Relaxed structures from a DFT study of C at the Σ9 (114)[1-10] symmetric tilt grain boundary in fcc Ir

They can include metastable forms and reference structures, such as a clean host or a free molecule. Learned potentials proposed many of the starting structures, and made any amorphous part.

A periodic cell (1 C and 200 Ir atoms), relaxed in r2SCAN with the first 36 atoms held:
201
Lattice="10.8752 0 0 5.4376 11.5349 0 0 0 23.2829" pbc="T T T"
Ir 4.758 9.458 0.509
Ir 7.477 9.458 0.509
Ir 10.196 9.458 0.509
Ir 12.914 9.458 0.509
Ir 3.399 4.571 0.567
Ir 6.117 4.571 0.567
Ir 8.836 4.571 0.567
Ir 11.555 4.571 0.567
Ir 0.68 0.226 0.78
Ir 3.399 0.226 0.78
Ir 6.117 0.226 0.78
Ir 8.836 0.226 0.78
Ir 6.117 7.232 1.702
Ir 8.836 7.232 1.702
Ir 11.555 7.232 1.702
Ir 14.274 7.232 1.702
Ir 2.039 2.496 1.785
Ir 4.758 2.496 1.785
Ir 7.477 2.496 1.785
Ir 10.196 2.496 1.785
Ir 4.758 4.405 21.476
Ir 7.477 4.405 21.476
Ir 10.196 4.405 21.476
Ir 12.914 4.405 21.476
Ir 6.117 8.802 21.663
Ir 8.836 8.802 21.663
Ir 11.555 8.802 21.663
Ir 14.274 8.802 21.663
Ir 2.039 1.825 22.407
Ir 4.758 1.825 22.407
Ir 7.477 1.825 22.407
Ir 10.196 1.825 22.407
Ir 4.758 6.691 22.827
Ir 7.477 6.691 22.827
Ir 10.196 6.691 22.827
Ir 12.914 6.691 22.827
Ir 6.121 9.693 2.721
Ir 8.837 9.695 2.718
Ir 11.554 9.693 2.721
Ir 14.275 9.691 2.724
Ir 4.759 5.185 2.874
Ir 7.477 5.189 2.878
Ir 10.196 5.189 2.878
Ir 12.915 5.185 2.874
Ir 0.673 0.717 3.381
Ir 3.397 0.719 3.38
Ir 6.122 0.717 3.381
Ir 8.835 0.717 3.381
Ir 4.761 7.765 3.96
Ir 7.479 7.772 3.959
Ir 10.194 7.772 3.958
Ir 12.912 7.764 3.959
Ir 3.4 3.27 4.175
Ir 6.12 3.271 4.175
Ir 8.837 3.271 4.174
Ir 11.555 3.271 4.175
Ir 7.477 10.385 4.884
Ir 10.197 10.384 4.885
Ir 12.919 10.378 4.881
Ir 15.63 10.378 4.881
Ir 3.399 5.839 5.191
Ir 6.121 5.836 5.195
Ir 8.837 5.832 5.199
Ir 11.553 5.836 5.195
Ir 2.037 1.367 5.621
Ir 4.763 1.367 5.621
Ir 7.48 1.359 5.623
Ir 10.195 1.359 5.623
Ir 6.121 8.447 6.208
Ir 8.837 8.446 6.208
Ir 11.554 8.448 6.208
Ir 14.275 8.445 6.203
Ir 2.039 3.896 6.457
Ir 4.758 3.896 6.456
Ir 7.478 3.883 6.457
Ir 10.194 3.883 6.457
Ir 6.121 10.975 7.13
Ir 8.838 10.976 7.125
Ir 11.554 10.975 7.13
Ir 14.275 10.963 7.139
Ir 4.762 6.524 7.468
Ir 7.482 6.526 7.475
Ir 10.192 6.527 7.475
Ir 12.912 6.524 7.468
Ir 3.398 2.006 7.829
Ir 8.836 1.933 7.924
Ir 6.14 1.963 7.884
Ir 11.532 1.963 7.883
Ir 4.758 9.044 8.512
Ir 12.915 9.044 8.512
Ir 7.477 9.056 8.52
Ir 10.197 9.056 8.52
Ir 3.399 4.608 8.631
Ir 6.12 4.588 8.625
Ir 8.836 4.577 8.633
Ir 11.553 4.587 8.625
Ir 7.468 0.075 9.446
Ir 10.211 0.075 9.446
Ir 2.028 0.028 9.518
Ir 4.776 0.027 9.52
Ir 3.399 7.126 9.804
Ir 6.114 7.098 9.793
Ir 8.837 7.078 9.782
Ir 11.56 7.098 9.793
Ir 7.474 2.742 10.026
Ir 10.199 2.742 10.026
Ir 2.005 2.765 10.031
Ir 4.793 2.765 10.031
C 3.401 1.214 10.403
Ir 8.838 9.547 10.845
Ir 6.095 9.619 10.802
Ir 11.582 9.618 10.803
Ir 14.277 9.676 10.778
Ir 3.399 4.908 11.186
Ir 6.117 4.863 11.19
Ir 8.837 4.862 11.193
Ir 11.557 4.864 11.19
Ir 8.837 2.04 12.148
Ir 3.399 2.046 12.196
Ir 6.153 2.05 12.168
Ir 11.52 2.049 12.168
Ir 4.765 7.017 12.184
Ir 12.909 7.019 12.183
Ir 7.484 7.053 12.158
Ir 10.19 7.051 12.159
Ir 12.921 11.277 12.418
Ir 15.632 11.278 12.418
Ir 7.452 11.238 12.466
Ir 10.225 11.238 12.465
Ir 2.042 4.294 13.335
Ir 4.757 4.294 13.336
Ir 7.479 4.296 13.34
Ir 10.196 4.296 13.34
Ir 6.116 9.04 13.49
Ir 8.838 9.024 13.533
Ir 11.559 9.04 13.49
Ir 14.275 9.033 13.476
Ir 2.032 1.828 14.368
Ir 4.766 1.828 14.368
Ir 7.481 1.835 14.372
Ir 10.191 1.835 14.372
Ir 3.399 6.345 14.503
Ir 8.837 6.347 14.501
Ir 6.122 6.353 14.501
Ir 11.553 6.353 14.501
Ir 12.919 10.824 15.043
Ir 15.63 10.824 15.043
Ir 7.476 10.825 15.06
Ir 10.198 10.826 15.06
Ir 3.398 3.764 15.598
Ir 6.118 3.765 15.6
Ir 8.836 3.767 15.601
Ir 11.554 3.765 15.6
Ir 4.756 8.258 15.828
Ir 7.475 8.257 15.838
Ir 10.198 8.257 15.838
Ir 12.916 8.258 15.828
Ir 0.675 1.159 16.546
Ir 3.399 1.157 16.544
Ir 6.122 1.159 16.546
Ir 8.836 1.155 16.546
Ir 4.759 5.693 16.832
Ir 7.477 5.694 16.835
Ir 10.196 5.694 16.835
Ir 12.914 5.693 16.833
Ir 6.115 10.165 17.277
Ir 8.836 10.163 17.28
Ir 11.558 10.165 17.278
Ir 14.274 10.164 17.274
Ir 2.039 3.094 17.855
Ir 4.758 3.094 17.855
Ir 7.478 3.096 17.856
Ir 10.195 3.096 17.856
Ir 6.115 7.634 18.107
Ir 8.836 7.634 18.108
Ir 11.557 7.634 18.107
Ir 14.273 7.633 18.105
Ir 2.039 0.562 18.786
Ir 4.758 0.562 18.786
Ir 7.477 0.562 18.791
Ir 10.195 0.562 18.791
Ir 3.399 5.019 19.122
Ir 6.118 5.019 19.124
Ir 8.836 5.018 19.128
Ir 11.554 5.019 19.124
Ir 4.757 9.576 19.548
Ir 7.475 9.577 19.549
Ir 10.197 9.577 19.55
Ir 12.915 9.576 19.548
Ir 3.398 2.49 20.162
Ir 6.117 2.491 20.162
Ir 8.835 2.491 20.163
Ir 11.554 2.491 20.162
Ir 4.756 6.949 20.284
Ir 12.915 6.949 20.284
Ir 7.475 6.952 20.283
Ir 10.196 6.952 20.283
Ir 6.117 11.435 21.088
Ir 8.836 11.436 21.088
Ir 11.556 11.436 21.088
Ir 14.274 11.436 21.088

A periodic cell (1 C and 200 Ir atoms), relaxed in r2SCAN with the first 36 atoms held:
201
Lattice="10.8752 0 0 5.4376 11.5349 0 0 0 23.2829" pbc="T T T"
Ir 4.758 9.458 0.509
Ir 7.477 9.458 0.509
Ir 10.196 9.458 0.509
Ir 12.914 9.458 0.509
Ir 3.399 4.571 0.567
Ir 6.117 4.571 0.567
Ir 8.836 4.571 0.567
Ir 11.555 4.571 0.567
Ir 0.68 0.226 0.78
Ir 3.399 0.226 0.78
Ir 6.117 0.226 0.78
Ir 8.836 0.226 0.78
Ir 6.117 7.232 1.702
Ir 8.836 7.232 1.702
Ir 11.555 7.232 1.702
Ir 14.274 7.232 1.702
Ir 2.039 2.496 1.785
Ir 4.758 2.496 1.785
Ir 7.477 2.496 1.785
Ir 10.196 2.496 1.785
Ir 4.758 4.405 21.476
Ir 7.477 4.405 21.476
Ir 10.196 4.405 21.476
Ir 12.914 4.405 21.476
Ir 6.117 8.802 21.663
Ir 8.836 8.802 21.663
Ir 11.555 8.802 21.663
Ir 14.274 8.802 21.663
Ir 2.039 1.825 22.407
Ir 4.758 1.825 22.407
Ir 7.477 1.825 22.407
Ir 10.196 1.825 22.407
Ir 4.758 6.691 22.827
Ir 7.477 6.691 22.827
Ir 10.196 6.691 22.827
Ir 12.914 6.691 22.827
Ir 6.119 9.7 2.716
Ir 8.837 9.699 2.716
Ir 11.555 9.701 2.716
Ir 14.276 9.701 2.716
Ir 4.76 5.197 2.882
Ir 7.477 5.193 2.877
Ir 10.195 5.197 2.881
Ir 12.915 5.197 2.878
Ir 0.678 0.725 3.382
Ir 3.398 0.725 3.382
Ir 6.117 0.725 3.379
Ir 8.835 0.725 3.379
Ir 4.761 7.778 3.957
Ir 7.477 7.776 3.956
Ir 10.194 7.778 3.957
Ir 12.915 7.777 3.953
Ir 3.398 3.282 4.172
Ir 6.117 3.281 4.177
Ir 8.838 3.281 4.177
Ir 11.557 3.282 4.171
Ir 7.477 10.389 4.879
Ir 10.194 10.393 4.878
Ir 12.915 10.392 4.877
Ir 15.636 10.393 4.878
Ir 3.401 5.851 5.194
Ir 6.118 5.854 5.202
Ir 8.836 5.854 5.202
Ir 11.553 5.85 5.194
Ir 2.041 1.375 5.614
Ir 4.76 1.381 5.611
Ir 7.478 1.385 5.605
Ir 10.197 1.381 5.612
Ir 6.119 8.454 6.205
Ir 8.836 8.454 6.205
Ir 11.553 8.457 6.201
Ir 14.277 8.457 6.201
Ir 2.039 3.9 6.452
Ir 4.758 3.908 6.453
Ir 7.476 3.912 6.453
Ir 10.194 3.908 6.453
Ir 6.122 10.987 7.124
Ir 8.834 10.987 7.125
Ir 11.551 10.988 7.124
Ir 14.279 10.988 7.124
Ir 12.915 6.519 7.442
Ir 4.757 6.541 7.489
Ir 7.478 6.532 7.489
Ir 10.198 6.541 7.488
Ir 3.395 1.982 7.881
Ir 6.117 1.976 7.887
Ir 8.837 1.976 7.887
Ir 11.559 1.982 7.881
Ir 12.915 9.094 8.433
Ir 4.781 9.076 8.495
Ir 7.477 9.054 8.52
Ir 10.173 9.075 8.495
Ir 3.396 4.61 8.639
Ir 6.119 4.594 8.632
Ir 8.834 4.594 8.633
Ir 11.557 4.61 8.639
Ir 2.042 0.119 9.423
Ir 4.758 0.139 9.393
Ir 7.479 0.145 9.386
Ir 10.201 0.139 9.393
Ir 3.428 7.083 9.822
Ir 11.527 7.082 9.823
Ir 6.115 7.154 9.856
Ir 8.839 7.153 9.856
Ir 2.039 2.735 10.006
Ir 4.76 2.742 10.009
Ir 7.477 2.744 10.012
Ir 10.195 2.742 10.01
Ir 6.106 9.759 10.749
Ir 8.851 9.759 10.749
Ir 11.522 9.749 10.785
Ir 14.312 9.748 10.786
C 12.915 8.245 10.859
Ir 3.411 4.782 11.208
Ir 6.123 4.834 11.188
Ir 8.833 4.834 11.188
Ir 11.544 4.782 11.209
Ir 6.119 2.1 12.149
Ir 8.835 2.099 12.149
Ir 3.399 2.123 12.16
Ir 11.555 2.125 12.16
Ir 7.477 6.953 12.217
Ir 4.793 6.916 12.254
Ir 10.162 6.917 12.256
Ir 12.914 6.9 12.29
Ir 7.478 11.317 12.431
Ir 10.187 11.338 12.439
Ir 15.645 11.338 12.439
Ir 12.916 11.338 12.475
Ir 2.04 4.258 13.369
Ir 4.769 4.294 13.365
Ir 7.478 4.298 13.357
Ir 10.186 4.294 13.364
Ir 6.119 9.042 13.406
Ir 8.835 9.041 13.407
Ir 11.542 9.024 13.476
Ir 14.287 9.022 13.479
Ir 2.039 1.794 14.367
Ir 4.758 1.82 14.367
Ir 7.477 1.824 14.363
Ir 10.195 1.82 14.367
Ir 3.399 6.321 14.548
Ir 6.122 6.334 14.548
Ir 8.832 6.334 14.548
Ir 11.556 6.321 14.548
Ir 7.478 10.8 15.034
Ir 10.195 10.802 15.031
Ir 12.915 10.807 15.043
Ir 15.636 10.802 15.031
Ir 3.399 3.744 15.613
Ir 6.119 3.748 15.614
Ir 8.834 3.749 15.614
Ir 11.555 3.744 15.613
Ir 4.759 8.254 15.832
Ir 7.477 8.256 15.831
Ir 10.195 8.254 15.831
Ir 12.914 8.254 15.83
Ir 0.679 1.145 16.544
Ir 3.399 1.145 16.544
Ir 6.117 1.151 16.541
Ir 8.836 1.151 16.541
Ir 4.76 5.679 16.857
Ir 7.478 5.678 16.86
Ir 10.195 5.679 16.857
Ir 12.915 5.677 16.861
Ir 6.117 10.155 17.269
Ir 8.837 10.155 17.269
Ir 11.555 10.16 17.271
Ir 14.275 10.16 17.271
Ir 2.039 3.084 17.86
Ir 4.758 3.084 17.861
Ir 7.477 3.084 17.863
Ir 10.195 3.084 17.861
Ir 6.117 7.629 18.105
Ir 8.836 7.629 18.105
Ir 11.554 7.63 18.106
Ir 14.274 7.63 18.105
Ir 2.039 0.555 18.786
Ir 4.759 0.555 18.787
Ir 7.477 0.556 18.787
Ir 10.194 0.555 18.787
Ir 3.398 5.008 19.138
Ir 6.117 5.005 19.143
Ir 8.836 5.005 19.143
Ir 11.555 5.008 19.137
Ir 4.758 9.573 19.548
Ir 7.477 9.572 19.547
Ir 10.195 9.573 19.548
Ir 12.915 9.573 19.547
Ir 3.397 2.486 20.165
Ir 6.116 2.484 20.166
Ir 8.835 2.484 20.166
Ir 11.554 2.486 20.165
Ir 7.476 6.949 20.283
Ir 4.757 6.952 20.281
Ir 10.195 6.952 20.282
Ir 12.913 6.953 20.28
Ir 6.117 11.434 21.086
Ir 8.836 11.433 21.086
Ir 11.555 11.433 21.087
Ir 14.274 11.433 21.087

A periodic cell (1 C and 199 Ir atoms), relaxed in r2SCAN with the first 36 atoms held:
200
Lattice="10.8752 0 0 5.4376 11.5349 0 0 0 23.2829" pbc="T T T"
Ir 4.758 9.458 0.509
Ir 7.477 9.458 0.509
Ir 10.196 9.458 0.509
Ir 12.914 9.458 0.509
Ir 3.399 4.571 0.567
Ir 6.117 4.571 0.567
Ir 8.836 4.571 0.567
Ir 11.555 4.571 0.567
Ir 0.68 0.226 0.78
Ir 3.399 0.226 0.78
Ir 6.117 0.226 0.78
Ir 8.836 0.226 0.78
Ir 6.117 7.232 1.702
Ir 8.836 7.232 1.702
Ir 11.555 7.232 1.702
Ir 14.274 7.232 1.702
Ir 2.039 2.496 1.785
Ir 4.758 2.496 1.785
Ir 7.477 2.496 1.785
Ir 10.196 2.496 1.785
Ir 4.758 4.405 21.476
Ir 7.477 4.405 21.476
Ir 10.196 4.405 21.476
Ir 12.914 4.405 21.476
Ir 6.117 8.802 21.663
Ir 8.836 8.802 21.663
Ir 11.555 8.802 21.663
Ir 14.274 8.802 21.663
Ir 2.039 1.825 22.407
Ir 4.758 1.825 22.407
Ir 7.477 1.825 22.407
Ir 10.196 1.825 22.407
Ir 4.758 6.691 22.827
Ir 7.477 6.691 22.827
Ir 10.196 6.691 22.827
Ir 12.914 6.691 22.827
Ir 6.12 9.697 2.724
Ir 8.837 9.698 2.721
Ir 11.554 9.7 2.723
Ir 14.274 9.7 2.724
Ir 4.757 5.191 2.884
Ir 7.477 5.195 2.885
Ir 10.197 5.193 2.887
Ir 12.915 5.189 2.884
Ir 0.683 0.723 3.389
Ir 3.391 0.726 3.387
Ir 6.109 0.728 3.398
Ir 8.844 0.728 3.396
Ir 4.756 7.771 3.961
Ir 7.478 7.777 3.964
Ir 10.199 7.775 3.959
Ir 12.913 7.771 3.962
Ir 3.397 3.275 4.191
Ir 6.117 3.283 4.182
Ir 8.836 3.282 4.18
Ir 11.556 3.276 4.188
Ir 7.474 10.389 4.893
Ir 10.194 10.387 4.891
Ir 12.917 10.387 4.886
Ir 15.634 10.383 4.89
Ir 3.394 5.843 5.207
Ir 6.116 5.846 5.208
Ir 8.837 5.847 5.209
Ir 11.558 5.84 5.21
Ir 4.761 1.374 5.638
Ir 7.48 1.375 5.613
Ir 10.199 1.371 5.636
Ir 2.048 1.371 5.652
Ir 6.108 8.445 6.217
Ir 8.849 8.443 6.216
Ir 11.556 8.456 6.213
Ir 14.271 8.455 6.208
Ir 2.036 3.891 6.498
Ir 4.738 3.896 6.48
Ir 7.477 3.903 6.458
Ir 10.204 3.896 6.473
Ir 6.128 10.992 7.142
Ir 8.832 10.98 7.124
Ir 11.551 10.993 7.132
Ir 14.277 10.982 7.14
Ir 4.754 6.529 7.485
Ir 10.207 6.524 7.494
Ir 12.912 6.526 7.49
Ir 7.483 6.559 7.496
Ir 3.354 2.003 7.95
Ir 6.143 1.985 7.869
Ir 8.841 1.96 7.906
Ir 11.544 1.99 7.945
Ir 4.756 9.059 8.516
Ir 7.479 9.06 8.521
Ir 10.194 9.073 8.528
Ir 12.914 9.059 8.514
Ir 6.12 4.606 8.619
Ir 8.837 4.595 8.628
Ir 3.373 4.604 8.667
Ir 11.578 4.571 8.667
Ir 7.47 0.099 9.435
Ir 10.21 0.123 9.444
Ir 1.991 0.121 9.515
Ir 4.777 0.068 9.505
Ir 3.394 7.147 9.828
Ir 6.113 7.133 9.825
Ir 8.841 7.121 9.819
Ir 11.56 7.129 9.823
Ir 4.83 2.808 10.014
Ir 7.488 2.75 10.016
Ir 10.172 2.767 10.015
C 3.361 1.398 10.146
Ir 8.831 9.635 10.818
Ir 6.098 9.683 10.777
Ir 11.569 9.678 10.789
Ir 14.273 9.712 10.772
Ir 3.386 4.887 11.169
Ir 6.12 4.868 11.181
Ir 8.835 4.865 11.179
Ir 11.561 4.859 11.168
Ir 3.336 2.096 12.049
Ir 6.134 2.076 12.149
Ir 8.834 2.056 12.133
Ir 11.541 2.102 12.086
Ir 4.762 6.986 12.204
Ir 7.485 7.016 12.195
Ir 10.202 6.973 12.202
Ir 12.913 6.97 12.206
Ir 7.451 11.292 12.445
Ir 10.197 11.284 12.441
Ir 12.913 11.304 12.418
Ir 15.629 11.3 12.418
Ir 2.034 4.281 13.3
Ir 4.748 4.287 13.316
Ir 7.477 4.298 13.332
Ir 10.199 4.294 13.322
Ir 6.109 9.034 13.435
Ir 14.271 9.038 13.449
Ir 8.846 9.018 13.471
Ir 11.558 9.053 13.451
Ir 2.049 1.818 14.308
Ir 4.742 1.82 14.317
Ir 10.213 1.825 14.321
Ir 7.476 1.837 14.354
Ir 3.396 6.333 14.512
Ir 6.117 6.336 14.509
Ir 8.836 6.336 14.513
Ir 11.558 6.337 14.515
Ir 7.475 10.818 15.042
Ir 10.191 10.817 15.038
Ir 12.915 10.821 15.028
Ir 15.634 10.816 15.028
Ir 3.396 3.755 15.578
Ir 6.112 3.756 15.586
Ir 8.84 3.757 15.587
Ir 11.559 3.754 15.581
Ir 4.757 8.257 15.818
Ir 7.475 8.257 15.819
Ir 10.199 8.256 15.822
Ir 12.915 8.259 15.817
Ir 0.68 1.157 16.52
Ir 3.395 1.157 16.517
Ir 6.111 1.165 16.511
Ir 8.85 1.161 16.508
Ir 4.757 5.686 16.833
Ir 7.477 5.682 16.833
Ir 10.198 5.684 16.835
Ir 12.916 5.685 16.834
Ir 6.116 10.161 17.262
Ir 8.835 10.161 17.265
Ir 11.555 10.168 17.264
Ir 14.273 10.168 17.262
Ir 2.039 3.093 17.842
Ir 4.755 3.092 17.842
Ir 7.479 3.091 17.844
Ir 10.199 3.093 17.842
Ir 6.116 7.629 18.097
Ir 8.836 7.629 18.096
Ir 11.556 7.633 18.098
Ir 14.273 7.633 18.097
Ir 2.038 0.561 18.771
Ir 4.755 0.561 18.766
Ir 7.473 0.562 18.766
Ir 10.194 0.562 18.77
Ir 3.399 5.013 19.125
Ir 6.118 5.013 19.124
Ir 8.836 5.013 19.126
Ir 11.555 5.015 19.124
Ir 4.757 9.576 19.541
Ir 7.476 9.574 19.542
Ir 10.196 9.576 19.543
Ir 12.915 9.576 19.541
Ir 3.397 2.489 20.155
Ir 6.116 2.489 20.154
Ir 8.835 2.488 20.155
Ir 11.554 2.489 20.155
Ir 4.757 6.952 20.278
Ir 7.476 6.953 20.277
Ir 10.195 6.953 20.277
Ir 12.915 6.952 20.278
Ir 6.118 11.438 21.079
Ir 8.835 11.438 21.078
Ir 11.556 11.439 21.072
Ir 14.274 11.438 21.07

A periodic cell (200 Ir atoms), relaxed in r2SCAN with the first 36 atoms held:
200
Lattice="10.8752 0 0 5.4376 11.5349 0 0 0 23.2829" pbc="T T T"
Ir 4.758 9.458 0.509
Ir 7.477 9.458 0.509
Ir 10.196 9.458 0.509
Ir 12.914 9.458 0.509
Ir 3.399 4.571 0.567
Ir 6.117 4.571 0.567
Ir 8.836 4.571 0.567
Ir 11.555 4.571 0.567
Ir 0.68 0.226 0.78
Ir 3.399 0.226 0.78
Ir 6.117 0.226 0.78
Ir 8.836 0.226 0.78
Ir 6.117 7.232 1.702
Ir 8.836 7.232 1.702
Ir 11.555 7.232 1.702
Ir 14.274 7.232 1.702
Ir 2.039 2.496 1.785
Ir 4.758 2.496 1.785
Ir 7.477 2.496 1.785
Ir 10.196 2.496 1.785
Ir 4.758 4.405 21.476
Ir 7.477 4.405 21.476
Ir 10.196 4.405 21.476
Ir 12.914 4.405 21.476
Ir 6.117 8.802 21.663
Ir 8.836 8.802 21.663
Ir 11.555 8.802 21.663
Ir 14.274 8.802 21.663
Ir 2.039 1.825 22.407
Ir 4.758 1.825 22.407
Ir 7.477 1.825 22.407
Ir 10.196 1.825 22.407
Ir 4.758 6.691 22.827
Ir 7.477 6.691 22.827
Ir 10.196 6.691 22.827
Ir 12.914 6.691 22.827
Ir 6.118 9.697 2.721
Ir 8.837 9.697 2.721
Ir 11.556 9.697 2.721
Ir 14.275 9.697 2.721
Ir 4.759 5.191 2.883
Ir 7.478 5.191 2.883
Ir 10.197 5.191 2.883
Ir 12.915 5.191 2.883
Ir 0.679 0.72 3.384
Ir 3.397 0.72 3.385
Ir 6.116 0.72 3.385
Ir 8.835 0.72 3.385
Ir 4.758 7.771 3.96
Ir 7.477 7.771 3.96
Ir 10.196 7.771 3.96
Ir 12.915 7.771 3.96
Ir 3.4 3.273 4.179
Ir 6.119 3.273 4.179
Ir 8.837 3.273 4.179
Ir 11.556 3.273 4.179
Ir 7.478 10.383 4.889
Ir 10.197 10.383 4.889
Ir 12.915 10.383 4.889
Ir 15.634 10.383 4.889
Ir 3.399 5.845 5.205
Ir 6.118 5.846 5.205
Ir 8.837 5.845 5.205
Ir 11.556 5.845 5.205
Ir 2.041 1.371 5.62
Ir 4.76 1.371 5.62
Ir 7.479 1.371 5.62
Ir 10.197 1.371 5.62
Ir 6.119 8.447 6.21
Ir 8.837 8.447 6.21
Ir 11.556 8.447 6.21
Ir 14.275 8.447 6.21
Ir 2.039 3.899 6.458
Ir 4.758 3.899 6.458
Ir 7.477 3.899 6.458
Ir 10.195 3.899 6.458
Ir 6.119 10.976 7.138
Ir 8.838 10.976 7.138
Ir 11.557 10.976 7.138
Ir 14.275 10.976 7.138
Ir 4.759 6.526 7.491
Ir 7.478 6.526 7.491
Ir 10.196 6.526 7.491
Ir 12.915 6.526 7.491
Ir 3.399 1.961 7.901
Ir 6.118 1.961 7.901
Ir 8.836 1.961 7.901
Ir 11.555 1.961 7.901
Ir 4.759 9.05 8.519
Ir 7.478 9.05 8.519
Ir 10.196 9.05 8.519
Ir 12.915 9.05 8.519
Ir 3.399 4.583 8.635
Ir 6.117 4.583 8.635
Ir 8.836 4.583 8.635
Ir 11.555 4.583 8.635
Ir 2.042 0.101 9.439
Ir 4.761 0.101 9.439
Ir 7.48 0.101 9.439
Ir 10.198 0.101 9.439
Ir 3.399 7.137 9.837
Ir 6.118 7.137 9.837
Ir 8.837 7.137 9.837
Ir 11.556 7.137 9.837
Ir 2.039 2.737 10.02
Ir 4.758 2.737 10.019
Ir 7.477 2.737 10.019
Ir 10.196 2.737 10.02
Ir 6.12 9.714 10.766
Ir 8.839 9.713 10.766
Ir 11.558 9.713 10.766
Ir 14.277 9.713 10.766
Ir 3.399 4.849 11.184
Ir 6.118 4.849 11.183
Ir 8.837 4.849 11.184
Ir 11.556 4.85 11.183
Ir 3.399 2.09 12.152
Ir 6.117 2.09 12.152
Ir 8.836 2.09 12.152
Ir 11.555 2.09 12.152
Ir 4.758 6.966 12.21
Ir 7.477 6.966 12.21
Ir 10.196 6.967 12.21
Ir 12.915 6.967 12.21
Ir 7.479 11.315 12.417
Ir 10.198 11.315 12.418
Ir 12.917 11.315 12.418
Ir 15.635 11.315 12.417
Ir 2.04 4.307 13.345
Ir 4.759 4.306 13.345
Ir 7.478 4.306 13.345
Ir 10.197 4.307 13.345
Ir 6.118 9.044 13.428
Ir 8.837 9.043 13.428
Ir 11.556 9.045 13.426
Ir 14.274 9.043 13.428
Ir 2.039 1.84 14.361
Ir 4.758 1.84 14.361
Ir 7.476 1.84 14.361
Ir 10.195 1.84 14.361
Ir 3.399 6.351 14.524
Ir 6.118 6.351 14.524
Ir 8.837 6.351 14.524
Ir 11.556 6.351 14.524
Ir 7.478 10.82 15.026
Ir 10.196 10.82 15.026
Ir 12.915 10.82 15.026
Ir 15.634 10.82 15.026
Ir 3.398 3.767 15.601
Ir 6.117 3.767 15.602
Ir 8.836 3.767 15.601
Ir 11.555 3.767 15.602
Ir 4.758 8.267 15.822
Ir 7.477 8.267 15.822
Ir 10.196 8.267 15.822
Ir 12.915 8.267 15.822
Ir 0.68 1.157 16.531
Ir 3.399 1.157 16.532
Ir 6.117 1.157 16.532
Ir 8.836 1.157 16.532
Ir 4.758 5.694 16.845
Ir 7.477 5.694 16.845
Ir 10.196 5.694 16.845
Ir 12.915 5.694 16.845
Ir 6.118 10.168 17.263
Ir 8.837 10.168 17.264
Ir 11.556 10.168 17.264
Ir 14.275 10.168 17.263
Ir 2.039 3.093 17.852
Ir 4.758 3.094 17.852
Ir 7.477 3.094 17.852
Ir 10.196 3.094 17.852
Ir 6.117 7.64 18.1
Ir 8.836 7.64 18.1
Ir 11.555 7.64 18.1
Ir 14.273 7.64 18.1
Ir 2.039 0.564 18.78
Ir 4.758 0.564 18.78
Ir 7.477 0.564 18.78
Ir 10.195 0.564 18.78
Ir 3.399 5.014 19.131
Ir 6.117 5.014 19.131
Ir 8.836 5.014 19.131
Ir 11.555 5.014 19.131
Ir 4.758 9.579 19.544
Ir 7.477 9.579 19.544
Ir 10.196 9.579 19.544
Ir 12.914 9.579 19.544
Ir 3.398 2.49 20.16
Ir 6.116 2.49 20.16
Ir 8.835 2.49 20.16
Ir 11.554 2.49 20.16
Ir 4.757 6.955 20.277
Ir 7.476 6.956 20.277
Ir 10.195 6.955 20.278
Ir 12.914 6.955 20.277
Ir 6.117 11.437 21.081
Ir 8.836 11.437 21.081
Ir 11.555 11.437 21.082
Ir 14.274 11.437 21.082
